Relaxed surfaces of CaNi2Mg7O10 (C2/m)

Miller indices refer to the conventional cell with roughly a = 8.5 Å, b = 8.5 Å, c = 10.9 Å, beta = 101.3°. A slab's termination, or an adsorbate's site, needn't be the most stable one. Unless it was free, the lattice is the bulk crystal's, which may come from another functional.

A (001) slab (2 Ca, 14 Mg, 4 Ni and 20 O atoms), relaxed in r2SCAN+rVV10+U:
40
Lattice="6.0191 0 0 0.0071 6.0191 0 0 0 23.5386" pbc="T T F"
Ca 6.018 0 7.319
O 1.569 1.568 7.593
O 4.448 1.572 7.559
O 1.577 4.447 7.558
O 4.456 4.451 7.593
Mg 3.009 0 7.688
Mg 0.003 3.01 7.687
Mg 3.012 3.01 7.663
O 0 0 9.695
O 3.009 0 9.701
Mg 1.503 1.502 9.698
Ni 4.517 1.503 9.677
O 0.003 3.01 9.701
O 3.013 3.01 9.725
Ni 1.508 4.516 9.677
Mg 4.522 4.517 9.698
Mg 0 0 11.769
Mg 3.01 0 11.769
O 1.504 1.502 11.769
O 4.52 1.501 11.769
Mg 0.004 3.01 11.769
Mg 3.013 3.01 11.769
O 1.507 4.518 11.769
O 4.522 4.517 11.769
O 0 0 13.844
O 3.01 0 13.838
Mg 1.504 1.502 13.841
O 0.004 3.009 13.838
O 3.014 3.009 13.814
Mg 4.523 4.517 13.84
Ni 4.518 1.503 13.861
Ni 1.509 4.516 13.861
Mg 3.01 0 15.851
O 1.571 1.568 15.946
Mg 0.004 3.009 15.851
Mg 3.014 3.009 15.875
O 4.457 4.451 15.946
O 4.449 1.572 15.98
O 1.579 4.447 15.98
Ca 0.001 0 16.22

A (40-1) slab (10 Ca, 70 Mg, 20 Ni and 100 O atoms), relaxed in r2SCAN+rVV10+U:
200
Lattice="8.5073 0 0 -4.2536 21.2598 0 0 0 23.7273" pbc="T T F"
Ca 4.254 17.063 7.237
Ca 0.001 4.205 7.288
O 4.254 6.466 7.44
O 4.253 14.741 7.403
O 0 6.505 7.543
O 0.001 1.985 7.635
O 4.254 2.054 7.625
O 2.239 4.235 7.581
Mg 4.254 4.171 7.597
O 6.269 4.234 7.582
Mg 2.136 6.455 7.631
Mg 6.373 6.455 7.631
O 2.134 8.546 7.65
O 4.254 10.637 7.623
O -2.112 12.718 7.65
O 2.112 12.718 7.65
Mg 4.254 12.691 7.648
Mg -2.056 14.81 7.638
O 0 14.813 7.584
Mg 2.058 14.81 7.637
O -2.019 17.021 7.581
O 2.019 17.021 7.582
Mg 0 17.052 7.634
O 0.001 19.188 7.643
O 4.254 19.275 7.621
Mg 0.001 -0.001 7.697
Ni 2.158 2.074 7.711
Ni 6.35 2.074 7.71
O 6.374 8.546 7.65
Mg 0.001 8.551 7.703
Mg 4.255 8.575 7.652
Mg -2.122 10.631 7.725
O 0 10.625 7.659
Mg 2.124 10.631 7.725
Mg 0.001 12.705 7.705
Ni -2.096 19.179 7.712
Ni 2.097 19.179 7.712
O -2.106 21.257 7.687
Mg 0.001 21.254 7.683
O 2.107 21.257 7.687
O 4.254 4.128 9.638
O 0 17.057 9.645
Mg 0 2.105 9.742
Mg 4.254 2.078 9.736
O 0 4.207 9.705
Mg 2.076 4.207 9.689
Mg 6.432 4.207 9.689
Mg 0 6.376 9.711
O 2.023 6.36 9.719
Ca 4.254 6.404 9.697
O 6.484 6.36 9.718
Ni 2.113 8.524 9.749
Ni 6.395 8.524 9.749
Ni -2.114 12.739 9.75
Ni 2.115 12.739 9.75
O -2.023 14.902 9.725
Mg 0 14.852 9.716
O 2.024 14.902 9.725
Ca 4.254 14.881 9.686
Mg -2.135 17.056 9.693
Mg 2.136 17.056 9.693
O 4.254 17.129 9.712
Mg 0.001 19.177 9.738
Mg 4.254 19.158 9.743
Mg 2.124 0 9.778
O 4.254 0.003 9.764
Mg 6.384 -0.001 9.778
O 2.119 2.109 9.762
O 6.389 2.109 9.762
O 0 8.531 9.76
O 4.254 8.631 9.758
O -2.117 10.632 9.782
Mg 0 10.627 9.771
O 2.117 10.632 9.782
Mg 4.254 10.636 9.775
O 4.254 12.644 9.76
O 0 12.717 9.755
O -2.118 19.151 9.764
O 2.119 19.151 9.764
O -4.253 21.255 9.786
Mg 0 4.218 11.842
O 0 6.409 11.784
Mg 0 8.532 11.841
O 0 10.631 11.848
Mg 0 12.717 11.841
O 0 14.768 11.78
Mg 0 0.002 11.864
O 2.114 0.002 11.864
Mg 4.254 0.002 11.864
O 6.393 0.002 11.864
O 4.254 2.004 11.867
O 0 2.103 11.854
Ni 2.106 2.117 11.862
Ni 6.401 2.117 11.862
Ca 4.254 4.224 11.873
O 2.015 4.262 11.861
O 6.492 4.262 11.861
Mg 2.097 6.419 11.862
Mg 6.41 6.419 11.862
O 4.254 6.495 11.947
O 2.117 8.514 11.863
Mg 4.254 8.546 11.886
O 6.391 8.513 11.863
Mg -2.127 10.631 11.864
Mg 2.127 10.631 11.864
O 4.254 10.632 11.879
O -2.137 12.749 11.864
O 2.137 12.749 11.864
Mg 4.254 12.731 11.886
Mg -2.156 14.844 11.865
Mg 2.157 14.844 11.865
O 4.254 14.854 11.943
O -2.239 17.001 11.866
Ca 0 17.039 11.854
O 2.238 17.001 11.866
Mg 4.254 17.045 11.886
Ni -2.147 19.146 11.865
Ni 2.147 19.146 11.865
O 4.254 19.16 11.873
O 0 19.259 11.86
O 0 0.008 13.941
Mg 2.123 0.004 13.949
Mg 6.383 0.004 13.949
O 2.136 10.631 13.945
O 6.37 10.631 13.945
O 4.253 0.001 13.963
Mg 0 2.105 13.984
O 2.135 2.112 13.963
Mg 4.253 2.086 13.99
O 6.372 2.112 13.963
O 0 4.134 14.015
Mg 2.118 4.207 14.034
Mg 6.389 4.207 14.034
Ca -0.001 6.382 14.041
O 2.23 6.361 14.002
Mg 4.253 6.411 14.011
O 6.277 6.361 14.002
Ni 2.139 8.524 13.977
O 4.253 8.546 13.972
Ni 6.368 8.524 13.977
O 0 8.619 13.967
Mg 0 10.627 13.952
Mg 4.253 10.636 13.957
O 0 12.632 13.969
Ni -2.142 12.739 13.978
Ni 2.141 12.739 13.978
O 4.253 12.732 13.967
O -2.231 14.903 14.009
Ca 0 14.859 14.031
O 2.23 14.903 14.009
Mg 4.253 14.887 14.016
Mg -2.178 17.056 14.038
Mg 2.178 17.056 14.038
O 4.253 17.056 14.022
O -2.135 19.154 13.966
Mg 0 19.185 13.991
O 2.135 19.154 13.966
Mg 4.253 19.158 13.986
O 4.254 4.206 14.082
O 0 17.135 14.089
Mg -0.001 0.004 16.031
O 2.147 0.006 16.041
Mg 4.253 0.009 16.044
O 6.36 0.006 16.04
Ni 2.157 2.084 16.016
Ni 6.349 2.084 16.015
Mg 4.253 8.558 16.022
Mg 2.13 10.632 16.002
Mg 6.376 10.632 16.002
Mg 4.253 12.712 16.025
Ni -2.096 19.189 16.017
Ni 2.096 19.189 16.017
O -0.001 1.988 16.106
O 4.253 2.075 16.084
O 2.235 4.242 16.146
Mg 4.253 4.211 16.093
O 6.272 4.242 16.146
O 4.253 6.45 16.143
Mg 2.196 6.453 16.09
Mg 6.31 6.453 16.09
O 2.141 8.545 16.077
O 6.366 8.545 16.077
Mg -0.001 8.572 16.079
O 0 10.626 16.105
O 4.254 10.638 16.068
O -2.12 12.717 16.077
Mg -0.001 12.688 16.075
O 2.119 12.717 16.077
Mg -2.119 14.808 16.096
Mg 2.118 14.808 16.096
O -2.015 17.029 16.146
O 2.015 17.028 16.146
Mg -0.001 17.092 16.13
O -0.001 19.209 16.102
O 4.253 19.278 16.093
O 4.254 14.758 16.184
O 0 6.522 16.324
O 0 14.797 16.287
Ca 4.253 17.058 16.439
Ca 0 4.2 16.49

A (001) slab (4 Ca, 28 Mg, 8 Ni and 40 O atoms), relaxed in r2SCAN+rVV10+U with the first 48 atoms held:
80
Lattice="6.0191 0 0 0.0071 6.0191 0 0 0 34.1685" pbc="T T F"
Mg 0 0 11.769
Mg 3.01 0 11.769
O 1.517 1.516 11.765
O 4.51 1.511 11.769
Mg 0.004 3.01 11.769
Mg 3.013 3.01 11.769
O 1.516 4.508 11.769
O 4.509 4.504 11.773
O 0.004 0.004 13.764
Mg 1.526 1.524 13.837
O 3.009 3.005 13.837
Mg 4.5 4.495 13.839
O 3.005 0.005 13.868
Ni 4.507 1.515 13.867
O 0.009 3.005 13.868
Ni 1.52 4.506 13.867
O 4.454 4.448 15.893
Ca 0.01 0.01 15.985
Mg 2.994 0.02 15.966
O 1.573 1.571 15.952
O 4.449 1.575 16.029
Mg 0.024 2.994 15.966
Mg 3.004 3 15.966
O 1.58 4.447 16.029
O 2.942 0.07 18.14
O 0.073 2.942 18.14
Mg 1.519 1.517 18.202
Mg 4.499 1.523 18.203
O 2.95 2.946 18.217
Mg 1.528 4.497 18.203
Ca 4.513 4.507 18.184
O 0.069 0.069 18.275
Mg 0.022 0.022 20.33
Ni 3.002 0.012 20.302
O 1.514 1.512 20.331
O 4.514 1.512 20.3
Ni 0.015 3.002 20.302
Mg 2.997 2.993 20.332
O 1.517 4.512 20.3
O 4.519 4.513 20.404
O 0.014 0.014 22.395
O 3.006 0.009 22.399
Mg 1.509 1.508 22.399
Mg 4.519 1.508 22.399
O 0.012 3.006 22.399
O 3.005 3.002 22.403
Mg 1.513 4.517 22.399
Mg 4.522 4.517 22.399
Ca 0 0 7.319
O 1.569 1.568 7.593
O 4.448 1.572 7.559
O 1.577 4.447 7.559
O 4.456 4.452 7.591
Mg 3.009 0 7.688
Mg 0.003 3.01 7.688
Mg 3.013 3.01 7.661
O 3.01 -0.001 9.702
O 6.018 -0.001 9.7
Mg 1.505 1.504 9.698
Ni 4.516 1.504 9.677
O 3.014 3.01 9.72
O 6.022 3.01 9.702
Ni 1.51 4.515 9.677
Mg 4.521 4.516 9.699
O 1.509 1.507 24.449
Mg 0.002 0.002 24.47
Ni 3.013 0.002 24.491
O 4.52 1.507 24.467
Ni 0.006 3.013 24.491
Mg 3.017 3.014 24.47
O 1.512 4.518 24.467
O 4.523 4.518 24.469
Mg 1.51 1.507 26.507
Mg 4.519 1.507 26.48
Mg 1.513 4.517 26.48
O 0.066 0.066 26.577
O 2.945 0.07 26.609
O 0.074 2.945 26.609
O 2.953 2.949 26.575
Ca 4.523 4.517 26.849
